Relaxed structures from a DFT study of Sn on C's site at the perfect 60° dislocation in C (Fd-3m)

They can include metastable forms and reference structures, such as a clean host or a free molecule. Learned potentials proposed many of the starting structures, and made any amorphous part.

The host alone in the dipole's cell (C576), relaxed in r2SCAN:
576
Lattice="12.0139 -12.4428 -0.6618 14.2418 12.4428 0.4701 0 0 10.0687" pbc="T T T"
C 15.671 -0.23 -0.067
C 17.024 0.333 -0.081
C 12.978 -10.643 0.024
C 14.507 -10.136 0.042
C 10.18 -2.404 0.029
C 14.497 -2.341 0.019
C 11.557 -1.851 -0.01
C 15.924 -1.788 0.02
C 10.147 -10.103 0.058
C 10.25 -8.562 0.097
C 14.614 -8.584 0.074
C 11.709 -8.051 0.08
C 16.134 -8.089 0.107
C 11.745 -6.507 0.09
C 16.152 -6.504 0.113
C 8.885 -6.01 0.147
C 13.197 -5.985 0.081
C 8.873 -4.509 0.131
C 13.164 -4.432 0.064
C 17.616 -4.362 0.134
C 10.27 -3.95 0.081
C 14.605 -3.9 0.063
C 7.423 -2.122 0.142
C 7.452 -6.493 0.221
C 17.644 -5.973 0.153
C 19.119 -3.782 0.182
C 19.056 -2.157 0.16
C 7.207 -0.683 0.198
C 6.018 -4.046 0.327
C 20.82 -1.667 0.311
C 4.585 -4.473 0.395
C 6.042 -2.59 0.359
C 25.499 -0.263 0.429
C 21.177 -0.125 0.37
C 22.689 0.307 0.434
C 3.33 -1.868 0.522
C 22.929 1.859 0.543
C 3.57 -0.316 0.631
C 0.76 0.254 0.635
C 5.082 0.116 0.695
C 20.217 2.58 0.705
C 20.241 4.037 0.738
C 21.674 4.464 0.67
C 5.439 1.658 0.754
C 18.807 6.484 0.844
C 19.052 0.673 0.867
C 7.203 2.147 0.905
C 18.836 2.113 0.923
C 7.141 3.773 0.883
C 8.643 4.353 0.93
C 17.386 4.5 0.934
C 8.615 5.964 0.912
C 17.374 6.001 0.918
C 10.335 1.779 1.044
C 11.762 2.332 1.046
C 16.08 2.394 1.036
C 11.654 3.891 1.002
C 15.989 3.941 0.984
C 13.095 4.422 1.001
C 13.063 5.976 0.984
C 10.107 6.495 0.952
C 14.514 6.498 0.975
C 14.55 8.041 0.984
C 10.126 8.079 0.958
C 11.645 8.575 0.99
C 16.009 8.552 0.968
C 11.752 10.127 1.023
C 16.113 10.094 1.007
C 13.281 10.634 1.041
C 9.235 -0.342 1.146
C 10.588 0.221 1.131
C 14.703 1.842 1.075
C 13.518 -0.264 1.181
C 17.864 -0.115 1.208
C 14.91 0.282 1.165
C 10.812 -10.629 1.294
C 12.301 -10.117 1.294
C 12.411 -8.57 1.328
C 13.899 -8.058 1.334
C 13.93 -6.501 1.342
C 11 -4.454 1.339
C 15.372 -4.408 1.34
C 12.417 -3.919 1.314
C 12.314 -2.363 1.268
C 16.74 -2.282 1.321
C 9.448 -1.921 1.284
C 13.72 -1.825 1.253
C 18.221 -1.666 1.343
C 9.56 -8.037 1.377
C 9.593 -6.516 1.39
C 18.394 -6.505 1.437
C 11.026 -5.994 1.356
C 15.406 -5.982 1.357
C 8.168 -4.052 1.418
C 16.84 -3.855 1.362
C 8.131 -2.585 1.359
C 6.732 -6.005 1.522
C 6.738 -4.529 1.534
C 19.877 -4.32 1.474
C 21.408 -3.824 1.544
C 21.487 -2.25 1.577
C 23.086 -1.776 1.627
C 20.5 0.523 1.586
C 3.892 -3.943 1.691
C 3.96 -2.426 1.74
C 5.364 -2.013 1.702
C 23.327 -0.234 1.68
C 24.844 0.266 1.702
C 22.278 2.411 1.838
C 7.132 -0.624 1.898
C 5.663 -0.498 1.935
C 1.419 -0.276 1.886
C 2.942 0.224 1.911
C 20.851 1.997 1.871
C 22.36 3.931 1.889
C 3.175 1.766 1.961
C 4.771 2.237 2.009
C 4.851 3.813 2.04
C 6.382 4.308 2.109
C 19.525 4.511 2.054
C 19.527 5.989 2.065
C 7.865 6.495 2.145
C 8.039 1.68 2.227
C 18.164 2.491 2.239
C 9.421 3.85 2.22
C 18.111 4.005 2.179
C 10.889 4.401 2.242
C 15.257 4.446 2.243
C 10.854 5.973 2.225
C 15.232 5.985 2.225
C 12.33 6.493 2.24
C 16.663 6.511 2.191
C 12.361 8.049 2.248
C 16.695 8.027 2.204
C 8.342 0.148 2.303
C 12.539 1.816 2.331
C 16.83 1.898 2.306
C 9.521 2.281 2.26
C 13.943 2.355 2.315
C 13.841 3.91 2.268
C 13.849 8.561 2.254
C 13.96 10.108 2.288
C 15.451 10.62 2.29
C 11.35 -0.29 2.425
C 12.739 0.254 2.41
C 17.112 0.353 2.445
C 12.977 -10.642 2.541
C 14.501 -2.338 2.536
C 11.557 -1.852 2.512
C 15.934 -1.785 2.54
C 15.717 -0.229 2.462
C 10.144 -10.103 2.571
C 14.504 -10.135 2.559
C 10.249 -8.561 2.613
C 14.613 -8.583 2.591
C 11.709 -8.051 2.597
C 16.133 -8.088 2.624
C 11.745 -6.507 2.607
C 16.152 -6.504 2.629
C 13.197 -5.985 2.597
C 13.165 -4.43 2.581
C 10.27 -3.953 2.603
C 14.607 -3.898 2.58
C 10.182 -2.406 2.551
C 7.386 -2.043 2.571
C 7.45 -6.499 2.741
C 8.886 -6.016 2.673
C 17.644 -5.973 2.669
C 8.874 -4.517 2.659
C 17.616 -4.361 2.651
C 19.117 -3.782 2.696
C 19.061 -2.15 2.677
C 6.021 -4.027 2.838
C 20.787 -1.669 2.823
C 4.587 -4.464 2.909
C 6.04 -2.552 2.861
C 25.502 -0.263 2.947
C 21.076 -0.126 2.867
C 22.664 0.313 2.935
C 3.338 -1.869 3.046
C 22.921 1.86 3.054
C 3.595 -0.322 3.164
C 5.183 0.117 3.232
C 0.757 0.253 3.153
C 20.219 2.543 3.238
C 21.672 4.455 3.19
C 5.473 1.659 3.277
C 20.238 4.017 3.261
C 7.198 2.141 3.423
C 7.143 3.772 3.404
C 8.643 4.352 3.448
C 17.385 4.508 3.44
C 8.615 5.964 3.43
C 17.373 6.007 3.426
C 18.809 6.49 3.359
C 18.873 2.034 3.528
C 16.078 2.397 3.549
C 11.653 3.889 3.52
C 15.989 3.944 3.496
C 13.094 4.421 3.518
C 13.062 5.976 3.502
C 10.107 6.495 3.47
C 14.515 6.497 3.492
C 14.55 8.041 3.503
C 10.126 8.078 3.475
C 11.646 8.574 3.508
C 16.01 8.552 3.486
C 11.755 10.125 3.54
C 16.115 10.094 3.529
C 10.542 0.22 3.637
C 10.325 1.775 3.56
C 14.702 1.843 3.587
C 11.758 2.328 3.563
C 13.282 10.633 3.559
C 9.147 -0.363 3.655
C 13.52 -0.263 3.69
C 14.909 0.281 3.675
C 10.808 -10.629 3.809
C 12.299 -10.117 3.811
C 12.41 -8.57 3.845
C 12.419 -3.919 3.832
C 12.316 -2.364 3.785
C 16.739 -2.291 3.839
C 9.429 -1.907 3.793
C 13.72 -1.825 3.768
C 17.917 -0.158 3.797
C 13.899 -8.058 3.851
C 9.564 -8.036 3.895
C 9.596 -6.52 3.908
C 13.929 -6.502 3.859
C 11.027 -5.994 3.874
C 15.406 -5.983 3.874
C 11.002 -4.455 3.857
C 15.371 -4.41 3.857
C 8.149 -4.014 3.92
C 16.838 -3.859 3.88
C 8.095 -2.5 3.861
C 18.22 -1.689 3.872
C 18.394 -6.504 3.954
C 6.732 -5.999 4.035
C 6.734 -4.52 4.045
C 19.877 -4.317 3.991
C 21.408 -3.822 4.059
C 21.488 -2.247 4.09
C 23.084 -1.775 4.138
C 3.899 -3.94 4.21
C 5.409 -2.006 4.228
C 23.317 -0.233 4.189
C 24.84 0.267 4.214
C 20.596 0.489 4.164
C 19.127 0.614 4.201
C 3.981 -2.42 4.262
C 1.415 -0.275 4.397
C 2.933 0.224 4.419
C 20.895 2.004 4.397
C 22.299 2.417 4.359
C 22.368 3.934 4.408
C 5.759 -0.532 4.514
C 3.173 1.767 4.472
C 4.772 2.241 4.523
C 4.851 3.815 4.556
C 6.382 4.311 4.625
C 19.522 4.52 4.566
C 19.527 5.996 4.578
C 18.128 2.575 4.74
C 9.419 3.846 4.737
C 18.092 4.043 4.682
C 10.853 5.972 4.742
C 15.234 5.984 4.743
C 7.865 6.496 4.662
C 16.666 6.507 4.709
C 16.7 8.027 4.722
C 8.038 1.657 4.756
C 12.54 1.816 4.846
C 16.811 1.912 4.815
C 9.519 2.273 4.778
C 13.945 2.354 4.831
C 13.842 3.909 4.785
C 10.888 4.399 4.759
C 15.259 4.445 4.76
C 12.329 6.492 4.757
C 12.36 8.049 4.766
C 13.848 8.561 4.772
C 13.959 10.108 4.805
C 15.448 10.62 4.806
C 11.349 -0.291 4.934
C 8.395 0.105 4.891
C 12.741 0.255 4.918
C 11.557 -1.851 5.025
C 15.671 -0.23 4.968
C 17.024 0.333 4.954
C 12.978 -10.643 5.058
C 10.147 -10.103 5.092
C 14.507 -10.136 5.076
C 10.25 -8.562 5.132
C 14.614 -8.584 5.109
C 11.709 -8.051 5.115
C 16.134 -8.089 5.141
C 11.745 -6.507 5.125
C 16.152 -6.504 5.147
C 13.197 -5.985 5.115
C 13.164 -4.432 5.098
C 10.27 -3.95 5.115
C 14.605 -3.9 5.097
C 10.18 -2.404 5.064
C 14.497 -2.341 5.054
C 15.924 -1.788 5.055
C 8.885 -6.01 5.182
C 17.644 -5.973 5.187
C 8.873 -4.509 5.165
C 17.616 -4.362 5.169
C 19.119 -3.782 5.216
C 19.056 -2.157 5.194
C 7.423 -2.122 5.176
C 7.207 -0.683 5.232
C 7.452 -6.493 5.255
C 20.82 -1.667 5.345
C 4.585 -4.473 5.429
C 6.018 -4.046 5.361
C 6.042 -2.59 5.394
C 21.177 -0.125 5.404
C 25.499 -0.263 5.464
C 22.689 0.307 5.468
C 3.33 -1.868 5.556
C 22.929 1.859 5.577
C 3.57 -0.316 5.665
C 5.082 0.116 5.729
C 0.76 0.254 5.67
C 20.217 2.58 5.74
C 21.674 4.464 5.705
C 5.439 1.658 5.788
C 20.241 4.037 5.773
C 19.052 0.673 5.902
C 7.203 2.147 5.939
C 7.141 3.773 5.918
C 8.615 5.964 5.947
C 18.807 6.484 5.879
C 18.836 2.113 5.958
C 11.654 3.891 6.036
C 15.989 3.941 6.019
C 8.643 4.353 5.965
C 13.095 4.422 6.035
C 17.386 4.5 5.968
C 13.063 5.976 6.019
C 17.374 6.001 5.952
C 10.107 6.495 5.987
C 14.514 6.498 6.009
C 14.55 8.041 6.019
C 10.126 8.079 5.992
C 11.645 8.575 6.025
C 16.009 8.552 6.002
C 16.113 10.094 6.041
C 10.335 1.779 6.079
C 14.703 1.842 6.109
C 11.762 2.332 6.08
C 16.08 2.394 6.07
C 11.752 10.127 6.057
C 13.281 10.634 6.076
C 9.235 -0.342 6.18
C 13.518 -0.264 6.216
C 17.864 -0.115 6.243
C 10.588 0.221 6.166
C 14.91 0.282 6.2
C 10.812 -10.629 6.328
C 12.301 -10.117 6.329
C 12.417 -3.919 6.349
C 12.314 -2.363 6.303
C 9.448 -1.921 6.319
C 13.72 -1.825 6.287
C 12.411 -8.57 6.362
C 13.899 -8.058 6.368
C 9.56 -8.037 6.412
C 9.593 -6.516 6.425
C 13.93 -6.501 6.376
C 11.026 -5.994 6.391
C 15.406 -5.982 6.391
C 11 -4.454 6.374
C 15.372 -4.408 6.374
C 16.84 -3.855 6.396
C 8.131 -2.585 6.394
C 16.74 -2.282 6.355
C 18.221 -1.666 6.378
C 18.394 -6.505 6.472
C 19.877 -4.32 6.508
C 8.168 -4.052 6.452
C 6.732 -6.005 6.556
C 6.738 -4.529 6.568
C 21.408 -3.824 6.578
C 21.487 -2.25 6.611
C 20.5 0.523 6.62
C 3.892 -3.943 6.725
C 5.364 -2.013 6.737
C 23.086 -1.776 6.662
C 23.327 -0.234 6.714
C 24.844 0.266 6.736
C 3.96 -2.426 6.774
C 7.132 -0.624 6.932
C 1.419 -0.276 6.92
C 2.942 0.224 6.945
C 20.851 1.997 6.906
C 22.278 2.411 6.872
C 22.36 3.931 6.924
C 5.663 -0.498 6.969
C 3.175 1.766 6.995
C 4.771 2.237 7.044
C 4.851 3.813 7.074
C 6.382 4.308 7.143
C 19.525 4.511 7.088
C 19.527 5.989 7.099
C 18.111 4.005 7.214
C 7.865 6.495 7.179
C 16.663 6.511 7.225
C 16.695 8.027 7.238
C 8.342 0.148 7.337
C 8.039 1.68 7.261
C 16.83 1.898 7.341
C 9.521 2.281 7.295
C 13.943 2.355 7.349
C 18.164 2.491 7.273
C 9.421 3.85 7.254
C 13.841 3.91 7.302
C 10.889 4.401 7.276
C 15.257 4.446 7.277
C 10.854 5.973 7.26
C 15.232 5.985 7.26
C 12.33 6.493 7.274
C 12.361 8.049 7.283
C 13.849 8.561 7.289
C 13.96 10.108 7.323
C 15.451 10.62 7.324
C 12.739 0.254 7.444
C 12.539 1.816 7.365
C 11.557 -1.852 7.546
C 11.35 -0.29 7.459
C 15.717 -0.229 7.496
C 17.112 0.353 7.479
C 12.977 -10.642 7.575
C 10.144 -10.103 7.605
C 14.504 -10.135 7.593
C 10.249 -8.561 7.647
C 14.613 -8.583 7.626
C 11.709 -8.051 7.631
C 11.745 -6.507 7.641
C 13.197 -5.985 7.632
C 13.165 -4.43 7.615
C 10.27 -3.953 7.637
C 14.607 -3.898 7.614
C 10.182 -2.406 7.585
C 14.501 -2.338 7.571
C 7.386 -2.043 7.606
C 15.934 -1.785 7.574
C 16.133 -8.088 7.658
C 16.152 -6.504 7.664
C 8.886 -6.016 7.708
C 17.644 -5.973 7.704
C 8.874 -4.517 7.693
C 17.616 -4.361 7.685
C 19.117 -3.782 7.73
C 19.061 -2.15 7.711
C 7.45 -6.499 7.775
C 4.587 -4.464 7.943
C 6.021 -4.027 7.873
C 6.04 -2.552 7.896
C 20.787 -1.669 7.857
C 21.076 -0.126 7.901
C 25.502 -0.263 7.981
C 22.664 0.313 7.969
C 3.338 -1.869 8.08
C 22.921 1.86 8.088
C 3.595 -0.322 8.198
C 0.757 0.253 8.187
C 21.672 4.455 8.224
C 5.183 0.117 8.266
C 5.473 1.659 8.311
C 20.219 2.543 8.272
C 20.238 4.017 8.295
C 7.143 3.772 8.438
C 18.809 6.49 8.393
C 7.198 2.141 8.457
C 15.989 3.944 8.531
C 8.643 4.352 8.483
C 17.385 4.508 8.475
C 8.615 5.964 8.464
C 13.062 5.976 8.536
C 17.373 6.007 8.46
C 10.107 6.495 8.504
C 14.515 6.497 8.527
C 14.55 8.041 8.537
C 10.126 8.078 8.51
C 11.646 8.574 8.542
C 16.01 8.552 8.521
C 10.325 1.775 8.594
C 14.702 1.843 8.622
C 18.873 2.034 8.562
C 11.758 2.328 8.597
C 16.078 2.396 8.583
C 11.653 3.889 8.554
C 13.094 4.421 8.553
C 11.755 10.125 8.575
C 16.115 10.094 8.563
C 13.282 10.633 8.593
C 9.147 -0.363 8.689
C 13.52 -0.263 8.724
C 10.542 0.22 8.671
C 14.909 0.281 8.709
C 10.808 -10.629 8.844
C 12.299 -10.117 8.845
C 12.316 -2.364 8.819
C 9.429 -1.907 8.827
C 13.72 -1.825 8.803
C 17.917 -0.158 8.831
C 12.41 -8.57 8.879
C 13.899 -8.058 8.885
C 9.564 -8.036 8.93
C 9.596 -6.52 8.943
C 13.929 -6.502 8.893
C 11.027 -5.994 8.908
C 15.406 -5.983 8.908
C 11.002 -4.455 8.891
C 15.371 -4.41 8.892
C 12.419 -3.919 8.866
C 16.838 -3.859 8.914
C 8.095 -2.5 8.895
C 16.739 -2.291 8.873
C 18.22 -1.689 8.907
C 18.394 -6.504 8.989
C 19.877 -4.317 9.025
C 8.149 -4.014 8.954
C 6.732 -5.999 9.069
C 6.734 -4.52 9.08
C 21.408 -3.822 9.094
C 21.488 -2.247 9.124
C 3.899 -3.94 9.244
C 23.084 -1.775 9.173
C 23.317 -0.233 9.223
C 24.84 0.267 9.248
C 20.596 0.489 9.199
C 19.127 0.614 9.236
C 3.981 -2.42 9.296
C 5.409 -2.006 9.262
C 1.415 -0.275 9.432
C 20.895 2.004 9.431
C 22.299 2.417 9.394
C 22.368 3.934 9.443
C 5.759 -0.532 9.548
C 2.933 0.224 9.454
C 3.173 1.767 9.506
C 4.772 2.241 9.557
C 4.851 3.815 9.59
C 19.522 4.52 9.6
C 19.527 5.996 9.612
C 18.092 4.043 9.716
C 6.382 4.311 9.66
C 7.865 6.496 9.696
C 16.666 6.507 9.743
C 8.038 1.657 9.79
C 16.811 1.912 9.849
C 9.519 2.273 9.813
C 18.128 2.575 9.774
C 9.419 3.846 9.772
C 13.842 3.909 9.819
C 10.888 4.399 9.794
C 15.259 4.445 9.794
C 10.853 5.972 9.777
C 15.234 5.984 9.777
C 12.329 6.492 9.792
C 12.36 8.049 9.8
C 16.7 8.027 9.756
C 13.848 8.561 9.806
C 13.959 10.108 9.839
C 15.448 10.62 9.84
C 8.395 0.105 9.925
C 12.54 1.816 9.881
C 13.945 2.354 9.865
C 11.349 -0.291 9.968
C 12.741 0.255 9.952
